Relaxed structures from a DFT study of an adlayer of CO on Si-terminated IrSi(011) (axes b < a < c)

They can include metastable forms and reference structures, such as a clean host or a free molecule. Learned potentials proposed many of the starting structures, and made any amorphous part.

A slab (C20Ir48O20Si48), relaxed in rev-vdW-DF2 with the first 48 atoms held:
136
Lattice="13.176 0 0 -5.5698 11.9409 0 0 0 25" pbc="T T F"
Si 6.923 2.416 6
Si -0.296 2.818 6
Si 2.237 5.401 6
Si 8.194 5.803 6
Si -2.449 8.386 6
Si 3.507 8.788 6
Si 6.04 11.371 6
Si -1.179 11.774 6
Ir 0.398 0.6 6.788
Ir 4.62 2.107 6.788
Ir 8.888 3.585 6.788
Ir -0.066 5.092 6.788
Ir 4.201 6.571 6.788
Ir 8.423 8.078 6.788
Ir -0.485 9.556 6.788
Ir 3.737 11.063 6.788
Ir 6.696 0.194 7.05
Ir 10.963 1.672 7.05
Ir 2.009 3.179 7.05
Ir 6.277 4.657 7.05
Ir -2.677 6.164 7.05
Ir 1.59 7.643 7.05
Ir 5.812 9.15 7.05
Ir -3.096 10.628 7.05
Si 2.703 0.961 7.837
Si 8.66 1.364 7.837
Si 11.193 3.947 7.837
Si 3.973 4.349 7.837
Si 6.506 6.932 7.837
Si -0.713 7.334 7.837
Si 1.82 9.917 7.837
Si 7.777 10.319 7.837
Si 12.434 0.724 8.916
Si 5.215 1.126 8.916
Si 7.747 3.709 8.916
Si 0.528 4.111 8.916
Si 3.061 6.694 8.916
Si 9.018 7.096 8.916
Si -1.625 9.68 8.916
Si 4.331 10.082 8.916
Ir 10.131 0.415 9.704
Ir 1.222 1.894 9.704
Ir 5.444 3.401 9.704
Ir 9.712 4.879 9.704
Ir 0.758 6.386 9.704
Ir 5.025 7.864 9.704
Ir -3.929 9.371 9.704
Ir 0.339 10.849 9.704
Ir 6.637 10.473 9.895
Ir 7.521 1.458 9.967
Ir 2.835 4.474 9.953
Ir -1.857 7.459 9.951
Ir 2.381 8.905 10.002
Ir 3.298 0.003 10.096
Ir -1.388 2.988 10.112
Ir 7.102 5.975 10.12
Si 3.549 2.307 10.687
Si -1.137 5.292 10.682
Si 7.321 8.3 10.668
Si 9.454 2.661 10.819
Si 4.76 5.69 10.848
Si 0.088 8.656 10.828
Si 2.699 11.185 10.808
Si -4.596 11.63 10.794
Si 0.216 2.128 11.812
Si 6.289 2.659 11.806
Si 8.686 5.095 11.814
Si 1.624 5.648 11.802
Si 3.975 8.226 11.825
Si -3.075 8.623 11.805
Si -0.657 11.12 11.815
Si 5.365 11.565 11.838
Ir 6.084 9.335 12.514
Ir 2.185 3.408 12.714
Ir -2.511 6.359 12.706
Ir 6.864 0.42 12.768
Ir 4.268 1.421 12.9
Ir -0.401 4.373 12.879
Ir 8.103 7.333 12.858
Ir 1.787 7.875 13.044
Ir -2.849 10.89 13.036
Ir 11.214 1.938 13.053
Ir 6.49 4.925 13.056
Ir 7.618 11.841 13.135
Ir 8.493 2.94 13.199
Ir 3.863 5.982 13.231
Ir -0.86 8.908 13.208
Ir 3.445 10.368 13.166
Si -0.253 6.615 13.518
Si 8.294 9.58 13.508
Si 9.205 0.708 13.635
Si 1.963 1.22 13.617
Si 4.47 3.677 13.554
Si 10.484 4.202 13.631
Si 5.805 7.294 13.601
Si 1.097 10.185 13.664
C 5.689 0.941 14.324
C 1.105 4.026 14.285
C 9.478 6.866 14.286
C 11.786 2.088 14.819
C -2.369 11.09 14.825
C 6.834 5.073 14.881
C 1.886 7.769 14.904
C 3.977 9.817 14.902
C 6.947 11.529 14.911
C 8.009 2.773 15.049
C 3.717 5.95 15.146
C -1.238 8.755 15.087
C 4.393 3.364 15.441
C -0.422 6.226 15.396
C 6.109 7.67 15.408
C 8.57 9.473 15.395
C 9.358 0.553 15.522
O 5.714 0.981 15.513
C 1.871 1.446 15.478
O 1.254 4.229 15.451
C 10.361 4.325 15.512
O 9.532 6.901 15.477
C 1.185 10.434 15.557
O 12.147 2.19 15.92
O -2.077 11.22 15.941
O 6.996 5.184 16.024
O 4.172 9.538 16.011
O 6.539 11.323 15.976
O 1.824 7.76 16.064
O 7.792 2.675 16.181
O -1.337 8.677 16.237
O 3.856 5.963 16.296
O -0.663 5.968 16.482
O 6.357 7.95 16.495
O 8.761 9.44 16.521
O 1.789 1.57 16.616
O 4.269 3.131 16.552
O 10.216 4.317 16.649
O 9.456 0.403 16.654
O 1.259 10.585 16.688

A slab (C20Ir48O20Si48), relaxed in rev-vdW-DF2 with the first 48 atoms held:
136
Lattice="13.176 0 0 -5.5698 11.9409 0 0 0 25" pbc="T T F"
Si 6.923 2.416 6
Si -0.296 2.818 6
Si 2.237 5.401 6
Si 8.194 5.803 6
Si -2.449 8.386 6
Si 3.507 8.788 6
Si 6.04 11.371 6
Si -1.179 11.774 6
Ir 0.398 0.6 6.788
Ir 4.62 2.107 6.788
Ir 8.888 3.585 6.788
Ir -0.066 5.092 6.788
Ir 4.201 6.571 6.788
Ir 8.423 8.078 6.788
Ir -0.485 9.556 6.788
Ir 3.737 11.063 6.788
Ir 6.696 0.194 7.05
Ir 10.963 1.672 7.05
Ir 2.009 3.179 7.05
Ir 6.277 4.657 7.05
Ir -2.677 6.164 7.05
Ir 1.59 7.643 7.05
Ir 5.812 9.15 7.05
Ir -3.096 10.628 7.05
Si 2.703 0.961 7.837
Si 8.66 1.364 7.837
Si 11.193 3.947 7.837
Si 3.973 4.349 7.837
Si 6.506 6.932 7.837
Si -0.713 7.334 7.837
Si 1.82 9.917 7.837
Si 7.777 10.319 7.837
Si 12.434 0.724 8.916
Si 5.215 1.126 8.916
Si 7.747 3.709 8.916
Si 0.528 4.111 8.916
Si 3.061 6.694 8.916
Si 9.018 7.096 8.916
Si -1.625 9.68 8.916
Si 4.331 10.082 8.916
Ir 10.131 0.415 9.704
Ir 1.222 1.894 9.704
Ir 5.444 3.401 9.704
Ir 9.712 4.879 9.704
Ir 0.758 6.386 9.704
Ir 5.025 7.864 9.704
Ir -3.929 9.371 9.704
Ir 0.339 10.849 9.704
Ir 7.51 1.483 9.949
Ir 2.827 4.474 9.953
Ir -1.855 7.462 9.957
Ir 6.634 10.433 9.956
Ir -1.387 2.986 10.103
Ir 7.094 5.96 10.085
Ir 2.418 8.953 10.135
Ir -2.271 11.937 10.129
Si 3.543 2.31 10.677
Si -1.141 5.293 10.69
Si 7.355 8.263 10.717
Si 2.655 11.267 10.678
Si 9.457 2.675 10.818
Si 4.777 5.662 10.831
Si 0.086 8.651 10.837
Si -4.602 11.632 10.833
Si 0.229 2.15 11.82
Si 6.296 2.649 11.811
Si 8.703 5.146 11.812
Si 1.618 5.654 11.806
Si 4.04 8.091 11.83
Si -3.081 8.636 11.817
Si -0.658 11.086 11.826
Si 5.436 11.622 11.805
Ir 6.866 0.402 12.742
Ir 2.189 3.417 12.719
Ir -2.499 6.391 12.72
Ir 5.993 9.374 12.742
Ir 3.4 10.332 12.844
Ir 4.262 1.389 12.865
Ir -0.407 4.393 12.892
Ir 8.11 7.388 12.944
Ir 6.547 4.905 13.049
Ir 11.228 1.935 13.062
Ir 1.83 7.848 13.08
Ir -2.863 10.859 13.066
Ir 8.518 2.887 13.189
Ir 3.89 5.927 13.228
Ir -0.804 8.933 13.242
Ir -5.529 11.892 13.211
Si 9.212 0.624 13.541
Si 4.508 3.633 13.545
Si 2.008 1.235 13.649
Si 10.466 4.211 13.623
Si -0.224 6.629 13.561
Si 8.281 9.618 13.596
Si 5.841 7.209 13.672
Si 1.174 10.167 13.651
C 5.602 0.761 14.293
C 1.104 4.049 14.282
C 9.573 6.933 14.329
C 4.78 9.856 14.298
C 11.817 2.207 14.815
C 7.018 5.033 14.847
C 2.065 7.823 14.925
C -2.611 10.912 14.908
C 7.938 2.616 15.001
C 3.648 5.77 15.129
C 7.214 11.733 15.077
C -1.01 8.87 15.151
C 9.507 0.519 15.423
C 4.608 3.276 15.402
O 1.232 4.274 15.446
O 5.526 0.566 15.468
C 2.038 1.551 15.502
C 10.31 4.338 15.5
C -0.385 6.267 15.455
O 9.721 7.015 15.509
C 5.931 7.467 15.54
C 8.291 9.326 15.479
O 4.766 9.867 15.491
C 1.493 10.487 15.509
O -0.977 2.346 15.903
O 7.298 5.127 15.97
O 7.618 2.435 16.098
O 2.11 7.852 16.085
O -2.543 10.997 16.064
O 7.04 11.649 16.218
O 3.689 5.692 16.282
O -0.926 8.861 16.305
O 9.739 0.512 16.543
O 4.675 2.996 16.511
O -0.661 6.043 16.539
O 2.043 1.75 16.632
O 10.143 4.331 16.635
O 8.297 9.111 16.603
O 1.842 10.632 16.588
O 5.981 7.575 16.68

A slab (C20Ir48O20Si48), relaxed in rev-vdW-DF2 with the first 48 atoms held:
136
Lattice="13.176 0 0 -5.5698 11.9409 0 0 0 25" pbc="T T F"
Si 6.923 2.416 6
Si -0.296 2.818 6
Si 2.237 5.401 6
Si 8.194 5.803 6
Si -2.449 8.386 6
Si 3.507 8.788 6
Si 6.04 11.371 6
Si -1.179 11.774 6
Ir 0.398 0.6 6.788
Ir 4.62 2.107 6.788
Ir 8.888 3.585 6.788
Ir -0.066 5.092 6.788
Ir 4.201 6.571 6.788
Ir 8.423 8.078 6.788
Ir -0.485 9.556 6.788
Ir 3.737 11.063 6.788
Ir 6.696 0.194 7.05
Ir 10.963 1.672 7.05
Ir 2.009 3.179 7.05
Ir 6.277 4.657 7.05
Ir -2.677 6.164 7.05
Ir 1.59 7.643 7.05
Ir 5.812 9.15 7.05
Ir -3.096 10.628 7.05
Si 2.703 0.961 7.837
Si 8.66 1.364 7.837
Si 11.193 3.947 7.837
Si 3.973 4.349 7.837
Si 6.506 6.932 7.837
Si -0.713 7.334 7.837
Si 1.82 9.917 7.837
Si 7.777 10.319 7.837
Si 12.434 0.724 8.916
Si 5.215 1.126 8.916
Si 7.747 3.709 8.916
Si 0.528 4.111 8.916
Si 3.061 6.694 8.916
Si 9.018 7.096 8.916
Si -1.625 9.68 8.916
Si 4.331 10.082 8.916
Ir 10.131 0.415 9.704
Ir 1.222 1.894 9.704
Ir 5.444 3.401 9.704
Ir 9.712 4.879 9.704
Ir 0.758 6.386 9.704
Ir 5.025 7.864 9.704
Ir -3.929 9.371 9.704
Ir 0.339 10.849 9.704
Ir 2.824 4.469 9.949
Ir 7.518 1.476 9.957
Ir -1.859 7.46 9.953
Ir 6.635 10.448 9.957
Ir -1.388 2.981 10.126
Ir 7.103 5.973 10.104
Ir 2.404 8.941 10.072
Ir -2.268 11.938 10.136
Si 3.538 2.312 10.677
Si -1.142 5.294 10.678
Si 7.347 8.28 10.69
Si 2.671 11.242 10.726
Si 9.457 2.677 10.832
Si 4.77 5.663 10.818
Si 0.091 8.648 10.831
Si -4.601 11.637 10.838
Si 0.225 2.135 11.825
Si 6.32 2.667 11.805
Si 8.719 5.136 11.82
Si 1.61 5.638 11.811
Si 4.013 8.144 11.809
Si -3.068 8.642 11.805
Si -0.644 11.08 11.831
Si 5.408 11.624 11.819
Ir 6.88 0.423 12.746
Ir 2.178 3.387 12.739
Ir -2.495 6.408 12.719
Ir 5.99 9.377 12.721
Ir 4.283 1.376 12.844
Ir -0.421 4.383 12.871
Ir 8.082 7.377 12.89
Ir 1.864 7.897 13.044
Ir 3.43 10.387 12.966
Ir 11.202 1.913 13.064
Ir 6.54 4.922 13.062
Ir -2.858 10.833 13.08
Ir 8.531 2.941 13.21
Ir 3.83 5.872 13.188
Ir -0.793 8.919 13.228
Ir -5.494 11.917 13.241
Si 4.525 3.61 13.54
Si -0.176 6.626 13.546
Si 9.173 0.674 13.603
Si 2.055 1.211 13.65
Si 10.497 4.226 13.649
Si 5.777 7.197 13.62
Si 8.264 9.614 13.559
Si 1.158 10.199 13.675
C 5.659 0.896 14.3
C 0.923 3.752 14.294
C 9.598 7.045 14.279
C 4.886 9.91 14.34
C 7.132 5.194 14.814
C 2.331 8.02 14.844
C 11.47 1.977 14.903
C -2.632 10.8 14.927
C 3.25 5.604 15
C 8.087 2.776 15.074
C -1.021 8.77 15.132
C 7.468 11.849 15.149
C 4.811 3.5 15.422
C -0.081 6.268 15.403
O 9.73 7.281 15.441
C 9.211 0.393 15.485
O 5.636 0.897 15.492
C 2.37 1.525 15.509
O 0.853 3.563 15.47
C 10.516 4.545 15.501
C 5.618 7.314 15.499
C 8.099 9.245 15.454
O 5.04 9.977 15.521
C 1.269 10.464 15.54
O 7.519 5.334 15.901
O 2.604 8.111 15.969
O 11.552 2.069 16.057
O 2.934 5.424 16.099
O -2.598 10.823 16.087
O 7.899 2.686 16.211
O -0.966 8.698 16.285
O 7.544 11.836 16.304
O 5.038 3.481 16.543
O -0.022 5.985 16.511
O 7.811 9.018 16.535
O 9.238 0.169 16.607
O 2.715 1.661 16.591
O 10.517 4.746 16.63
O 5.444 7.29 16.633
O 1.351 10.582 16.677

A slab (C20Ir48O20Si48), relaxed in rev-vdW-DF2 with the first 48 atoms held:
136
Lattice="13.176 0 0 -5.5698 11.9409 0 0 0 25" pbc="T T F"
Si 6.923 2.416 6
Si -0.296 2.818 6
Si 2.237 5.401 6
Si 8.194 5.803 6
Si -2.449 8.386 6
Si 3.507 8.788 6
Si 6.04 11.371 6
Si -1.179 11.774 6
Ir 0.398 0.6 6.788
Ir 4.62 2.107 6.788
Ir 8.888 3.585 6.788
Ir -0.066 5.092 6.788
Ir 4.201 6.571 6.788
Ir 8.423 8.078 6.788
Ir -0.485 9.556 6.788
Ir 3.737 11.063 6.788
Ir 6.696 0.194 7.05
Ir 10.963 1.672 7.05
Ir 2.009 3.179 7.05
Ir 6.277 4.657 7.05
Ir -2.677 6.164 7.05
Ir 1.59 7.643 7.05
Ir 5.812 9.15 7.05
Ir -3.096 10.628 7.05
Si 2.703 0.961 7.837
Si 8.66 1.364 7.837
Si 11.193 3.947 7.837
Si 3.973 4.349 7.837
Si 6.506 6.932 7.837
Si -0.713 7.334 7.837
Si 1.82 9.917 7.837
Si 7.777 10.319 7.837
Si 12.434 0.724 8.916
Si 5.215 1.126 8.916
Si 7.747 3.709 8.916
Si 0.528 4.111 8.916
Si 3.061 6.694 8.916
Si 9.018 7.096 8.916
Si -1.625 9.68 8.916
Si 4.331 10.082 8.916
Ir 10.131 0.415 9.704
Ir 1.222 1.894 9.704
Ir 5.444 3.401 9.704
Ir 9.712 4.879 9.704
Ir 0.758 6.386 9.704
Ir 5.025 7.864 9.704
Ir -3.929 9.371 9.704
Ir 0.339 10.849 9.704
Ir 7.509 1.483 9.948
Ir 2.828 4.474 9.954
Ir -1.856 7.461 9.956
Ir 6.633 10.432 9.956
Ir -1.387 2.986 10.105
Ir 7.093 5.959 10.085
Ir 2.418 8.952 10.137
Ir -2.272 11.936 10.126
Si 3.543 2.309 10.677
Si -1.142 5.294 10.688
Si 7.354 8.262 10.717
Si 2.654 11.267 10.675
Si 9.456 2.674 10.817
Si 4.776 5.662 10.833
Si 0.085 8.65 10.837
Si -4.603 11.631 10.832
Si 0.225 2.145 11.82
Si 6.29 2.648 11.811
Si 8.697 5.141 11.811
Si 1.616 5.652 11.805
Si 4.038 8.089 11.831
Si -3.084 8.634 11.818
Si -0.663 11.084 11.824
Si 5.432 11.617 11.805
Ir 6.859 0.398 12.737
Ir 2.186 3.418 12.719
Ir -2.506 6.384 12.72
Ir 5.991 9.374 12.746
Ir 3.392 10.325 12.839
Ir 4.259 1.392 12.867
Ir -0.412 4.385 12.886
Ir 8.107 7.387 12.942
Ir 6.541 4.902 13.049
Ir 11.222 1.93 13.064
Ir 1.821 7.841 13.082
Ir -2.864 10.862 13.065
Ir 8.511 2.883 13.186
Ir 3.891 5.933 13.232
Ir -0.814 8.927 13.241
Ir -5.534 11.888 13.208
Si 9.205 0.618 13.539
Si 4.501 3.635 13.547
Si 2.001 1.235 13.648
Si 10.461 4.205 13.621
Si -0.233 6.623 13.555
Si 8.284 9.616 13.597
Si 5.843 7.209 13.677
Si 1.167 10.161 13.652
C 5.604 0.761 14.291
C 1.103 4.056 14.278
C 9.557 6.911 14.33
C 4.764 9.838 14.297
C 11.807 2.193 14.818
C 6.993 5.015 14.853
C 2.033 7.799 14.929
C -2.594 10.932 14.904
C 7.929 2.607 14.997
C 3.667 5.785 15.136
C -1.04 8.85 15.146
C 7.187 11.714 15.068
C 9.479 0.497 15.419
C 4.576 3.268 15.404
O 1.236 4.296 15.44
C -0.411 6.244 15.448
O 5.535 0.572 15.467
C 1.999 1.55 15.501
C 10.285 4.313 15.501
O 9.692 6.967 15.513
C 5.963 7.478 15.544
C 8.325 9.336 15.478
O 4.731 9.824 15.489
C 1.471 10.469 15.514
O -0.986 2.333 15.906
O 7.254 5.103 15.98
O 7.609 2.425 16.094
O 2.054 7.813 16.09
O -2.508 11.026 16.057
O 6.985 11.617 16.202
O 3.728 5.716 16.29
O -0.978 8.83 16.302
O 9.697 0.466 16.542
O 4.621 2.979 16.511
O -0.713 6.011 16.523
O 1.979 1.744 16.631
O 10.099 4.28 16.631
O 8.364 9.124 16.602
O 1.803 10.591 16.601
O 6.045 7.59 16.681

A slab (C22Ir48O22Si48), relaxed in rev-vdW-DF2 with the first 48 atoms held:
140
Lattice="13.176 0 0 -5.5698 11.9409 0 0 0 25" pbc="T T F"
Si 6.923 2.416 6
Si -0.296 2.818 6
Si 2.237 5.401 6
Si 8.194 5.803 6
Si -2.449 8.386 6
Si 3.507 8.788 6
Si 6.04 11.371 6
Si -1.179 11.774 6
Ir 0.398 0.6 6.788
Ir 4.62 2.107 6.788
Ir 8.888 3.585 6.788
Ir -0.066 5.092 6.788
Ir 4.201 6.571 6.788
Ir 8.423 8.078 6.788
Ir -0.485 9.556 6.788
Ir 3.737 11.063 6.788
Ir 6.696 0.194 7.05
Ir 10.963 1.672 7.05
Ir 2.009 3.179 7.05
Ir 6.277 4.657 7.05
Ir -2.677 6.164 7.05
Ir 1.59 7.643 7.05
Ir 5.812 9.15 7.05
Ir -3.096 10.628 7.05
Si 2.703 0.961 7.837
Si 8.66 1.364 7.837
Si 11.193 3.947 7.837
Si 3.973 4.349 7.837
Si 6.506 6.932 7.837
Si -0.713 7.334 7.837
Si 1.82 9.917 7.837
Si 7.777 10.319 7.837
Si 12.434 0.724 8.916
Si 5.215 1.126 8.916
Si 7.747 3.709 8.916
Si 0.528 4.111 8.916
Si 3.061 6.694 8.916
Si 9.018 7.096 8.916
Si -1.625 9.68 8.916
Si 4.331 10.082 8.916
Ir 10.131 0.415 9.704
Ir 1.222 1.894 9.704
Ir 5.444 3.401 9.704
Ir 9.712 4.879 9.704
Ir 0.758 6.386 9.704
Ir 5.025 7.864 9.704
Ir -3.929 9.371 9.704
Ir 0.339 10.849 9.704
Ir 2.85 4.485 9.945
Ir 6.654 10.456 9.945
Ir 3.323 0.054 10.025
Ir 7.505 1.451 10.023
Ir 11.764 2.96 9.959
Ir 7.126 6.024 10.025
Ir -1.868 7.421 10.023
Ir 2.392 8.93 9.959
Si 3.543 2.329 10.791
Si 9.462 2.662 10.784
Si -1.124 5.22 10.832
Si 4.8 5.67 10.823
Si 7.346 8.3 10.791
Si 0.089 8.633 10.784
Si 2.679 11.191 10.832
Si -4.573 11.64 10.823
Si 0.181 2.308 11.78
Si 8.721 5.116 11.794
Si 1.5 5.594 11.757
Si 3.984 8.279 11.78
Si -0.651 11.086 11.794
Si 5.303 11.564 11.757
Si 6.061 2.528 11.858
Si -3.311 8.498 11.858
Ir 6.45 4.795 12.599
Ir -2.923 10.765 12.598
Ir 2.182 3.508 12.674
Ir 5.985 9.478 12.675
Ir 11.147 1.831 12.761
Ir 1.774 7.801 12.761
Ir 6.781 0.371 13.001
Ir 4.083 1.355 13.03
Ir -2.592 6.341 13.001
Ir 7.887 7.326 13.03
Ir 8.442 2.869 13.131
Ir -0.931 8.84 13.131
Ir -0.463 4.395 13.179
Ir 3.852 5.966 13.243
Ir 3.34 10.366 13.179
Ir -5.521 11.937 13.243
Si 9.232 0.691 13.63
Si 10.424 3.998 13.63
Si -0.141 6.662 13.629
Si 1.051 9.969 13.63
Si 1.788 1.472 13.741
Si 5.592 7.442 13.74
Si 4.995 4.155 14.224
C 7.359 5.749 14.21
Si -4.377 10.126 14.223
C -2.015 11.72 14.209
C 12.039 1.172 14.445
C 2.664 4.445 14.367
C 2.666 7.144 14.445
C 6.467 10.415 14.368
C 4.389 2.415 14.732
C 8.194 8.385 14.732
C 6.44 0.494 14.833
C -2.932 6.464 14.833
C 7.769 2.935 14.911
C -1.603 8.905 14.911
C -0.216 3.975 15.031
C 3.588 9.946 15.031
O 7.527 5.501 15.37
O -1.847 11.471 15.37
C 10.275 3.814 15.534
O 2.348 4.489 15.518
C 0.902 9.784 15.534
O 6.152 10.458 15.519
C 9.34 0.75 15.552
O 11.961 1.333 15.623
C -0.032 6.72 15.552
O 2.59 7.304 15.623
C 1.813 1.663 15.704
C 5.616 7.633 15.703
O 4.069 2.15 15.875
O 7.875 8.12 15.875
O 6.309 0.504 15.984
O 7.421 2.944 16.017
O 10.113 6.474 15.984
O -1.951 8.914 16.017
C 5.269 4.677 16.098
C -4.101 10.647 16.098
O -0.189 3.878 16.183
O 3.615 9.849 16.183
O 9.32 0.718 16.693
O 10.143 3.619 16.653
O -0.051 6.689 16.693
O 0.772 9.59 16.653
O 1.441 1.667 16.782
O 5.245 7.638 16.782
O 5.071 4.76 17.215
O -4.298 10.729 17.216

A slab (C24Ir48O24Si48), relaxed in rev-vdW-DF2 with the first 48 atoms held:
144
Lattice="13.176 0 0 -5.5698 11.9409 0 0 0 25" pbc="T T F"
Si 6.923 2.416 6
Si -0.296 2.818 6
Si 2.237 5.401 6
Si 8.194 5.803 6
Si -2.449 8.386 6
Si 3.507 8.788 6
Si 6.04 11.371 6
Si -1.179 11.774 6
Ir 0.398 0.6 6.788
Ir 4.62 2.107 6.788
Ir 8.888 3.585 6.788
Ir -0.066 5.092 6.788
Ir 4.201 6.571 6.788
Ir 8.423 8.078 6.788
Ir -0.485 9.556 6.788
Ir 3.737 11.063 6.788
Ir 6.696 0.194 7.05
Ir 10.963 1.672 7.05
Ir 2.009 3.179 7.05
Ir 6.277 4.657 7.05
Ir -2.677 6.164 7.05
Ir 1.59 7.643 7.05
Ir 5.812 9.15 7.05
Ir -3.096 10.628 7.05
Si 2.703 0.961 7.837
Si 8.66 1.364 7.837
Si 11.193 3.947 7.837
Si 3.973 4.349 7.837
Si 6.506 6.932 7.837
Si -0.713 7.334 7.837
Si 1.82 9.917 7.837
Si 7.777 10.319 7.837
Si 12.434 0.724 8.916
Si 5.215 1.126 8.916
Si 7.747 3.709 8.916
Si 0.528 4.111 8.916
Si 3.061 6.694 8.916
Si 9.018 7.096 8.916
Si -1.625 9.68 8.916
Si 4.331 10.082 8.916
Ir 10.131 0.415 9.704
Ir 1.222 1.894 9.704
Ir 5.444 3.401 9.704
Ir 9.712 4.879 9.704
Ir 0.758 6.386 9.704
Ir 5.025 7.864 9.704
Ir -3.929 9.371 9.704
Ir 0.339 10.849 9.704
Ir 7.521 1.518 10.013
Ir 2.835 4.503 10.013
Ir -1.852 7.488 10.013
Ir 6.638 10.473 10.013
Ir -1.351 2.966 10.076
Ir 7.139 5.951 10.076
Ir 2.452 8.936 10.076
Ir -2.234 11.921 10.076
Si 3.477 2.295 10.702
Si 9.549 2.648 10.728
Si -1.209 5.281 10.703
Si 4.862 5.633 10.728
Si 7.28 8.266 10.703
Si 0.175 8.618 10.728
Si 2.594 11.251 10.702
Si -4.511 11.604 10.728
Si 6.008 2.482 11.772
Si 1.321 5.467 11.772
Si -3.365 8.453 11.772
Si 5.125 11.438 11.772
Si 0.166 1.931 11.883
Si 8.655 4.917 11.883
Si 3.969 7.902 11.883
Si -0.718 10.887 11.883
Ir 6.731 0.184 12.759
Ir 4.131 1.212 12.752
Ir 8.272 2.599 12.761
Ir 2.044 3.168 12.76
Ir -0.556 4.197 12.753
Ir 3.586 5.584 12.761
Ir -2.643 6.154 12.759
Ir 7.934 7.183 12.753
Ir -1.101 8.569 12.76
Ir 5.847 9.139 12.76
Ir 3.247 10.168 12.753
Ir 7.389 11.555 12.761
Ir 11.018 1.777 12.965
Ir 6.331 4.763 12.966
Ir 1.645 7.748 12.965
Ir -3.042 10.733 12.965
Si 9.128 0.423 13.607
Si 4.441 3.408 13.606
Si -0.245 6.393 13.607
Si 8.244 9.379 13.606
C 6.94 1.524 14.195
C 2.253 4.51 14.196
C -2.434 7.495 14.195
C 6.056 10.48 14.196
C 9.645 2.921 14.258
C 4.958 5.905 14.259
C 0.272 8.891 14.258
C -4.415 11.876 14.259
Si 2.014 1.557 14.361
Si 10.504 4.543 14.36
Si 5.817 7.527 14.36
Si 1.131 10.513 14.359
C 11.852 1.341 14.575
C 7.165 4.325 14.576
C 2.48 7.312 14.575
C -2.208 10.296 14.575
C 3.778 1.084 14.872
C -0.909 4.071 14.872
C 7.581 7.054 14.872
C 2.894 10.041 14.872
O 6.673 1.735 15.327
O 1.988 4.72 15.328
O -2.7 7.705 15.327
O 5.791 10.69 15.328
C 9.199 0.957 15.521
O 9.483 2.341 15.522
C 4.513 3.941 15.52
O 4.795 5.326 15.522
C -0.175 6.928 15.521
O 0.109 8.312 15.521
C 8.316 9.912 15.52
O -4.577 11.296 15.521
O 12.173 1.225 15.68
O 7.484 4.209 15.681
O 2.801 7.196 15.68
O -1.888 10.18 15.68
O 4.381 0.737 15.835
O -0.306 3.725 15.836
O 8.184 6.707 15.835
O 3.496 9.695 15.835
C 1.525 2.136 16.245
C 10.016 5.122 16.244
C 5.328 8.106 16.245
C 0.644 11.092 16.243
O 9.073 0.398 16.567
O 4.387 3.381 16.565
O -0.301 6.369 16.567
O 8.19 9.351 16.565
O 1.66 2.144 17.372
O 10.153 5.129 17.371
O 5.463 8.113 17.372
O 0.781 11.101 17.37
